Relaxed crystal structures

Sr2PtAgSn2 (Pmc21), relaxed in r2SCAN:
{"group": "Pmc2_1", "cell": {"a": 4.818, "b": 8.181, "c": 7.829}, "sites": [["Sr", "2a", 0, 0.0536, 0], ["Sr", "2b", 0.5, 0.4449, 0.0237], ["Pt", "2a", 0, 0.3387, 0.7065], ["Ag", "2b", 0.5, 0.1589, 0.316], ["Sn", "2a", 0, 0.3457, 0.3341], ["Sn", "2b", 0.5, 0.1758, 0.6948]]}

Ir3Sn7 (Im-3m), relaxed in r2SCAN:
{"group": "Im-3m", "cell": {"a": 9.428}, "sites": [["Ir", "12e", 0.342, 0, 0], ["Sn", "12d", 0.25, 0, 0.5], ["Sn", "16f", 0.1648, 0.1648, 0.1648]]}

Ir3Sn7 (Im-3m), relaxed in PBEsol:
{"group": "Im-3m", "cell": {"a": 9.383}, "sites": [["Ir", "12e", 0.3429, 0, 0], ["Sn", "12d", 0.25, 0, 0.5], ["Sn", "16f", 0.1649, 0.1649, 0.1649]]}

Th2Rh3Sn5 (Cmc21), relaxed in r2SCAN:
{"group": "Cmc2_1", "cell": {"a": 4.509, "b": 26.652, "c": 7.318}, "sites": [["Th", "4a", 0, 0.027, 0], ["Th", "4a", 0, 0.3288, 0.0246], ["Rh", "4a", 0, 0.1065, 0.75], ["Rh", "4a", 0, 0.2761, 0.5369], ["Rh", "4a", 0, 0.4493, 0.7746], ["Sn", "4a", 0, 0.0955, 0.3773], ["Sn", "4a", 0, 0.2058, 0.8245], ["Sn", "4a", 0, 0.2116, 0.2427], ["Sn", "4a", 0, 0.3769, 0.4969], ["Sn", "4a", 0, 0.4508, 0.1589]]}

LaAuSn2 (P21/m), relaxed in r2SCAN:
{"group": "P2_1/m", "cell": {"a": 4.657, "b": 4.653, "c": 10.055, "beta": 101.82}, "sites": [["La", "2e", 0.1147, 0.25, 0.2175], ["Au", "2e", 0.4264, 0.25, 0.6738], ["Sn", "2e", 0.3523, 0.25, 0.9317], ["Sn", "2e", 0.7816, 0.25, 0.4893]]}

LaAuSn2 (P4/nmm), relaxed in r2SCAN:
{"group": "P4/nmm", "origin": 2, "cell": {"a": 4.603, "c": 9.97}, "sites": [["La", "2c", 0.25, 0.25, 0.2392], ["Au", "2a", 0.75, 0.25, 0], ["Sn", "2b", 0.75, 0.25, 0.5], ["Sn", "2c", 0.25, 0.25, 0.8272]]}

YCuSn2 (P21/m), relaxed in r2SCAN:
{"group": "P2_1/m", "cell": {"a": 4.526, "b": 4.327, "c": 9.521, "beta": 100.66}, "sites": [["Y", "2e", 0.1744, 0.25, 0.2257], ["Cu", "2e", 0.3297, 0.25, 0.6606], ["Sn", "2e", 0.3384, 0.25, 0.9229], ["Sn", "2e", 0.759, 0.25, 0.5025]]}
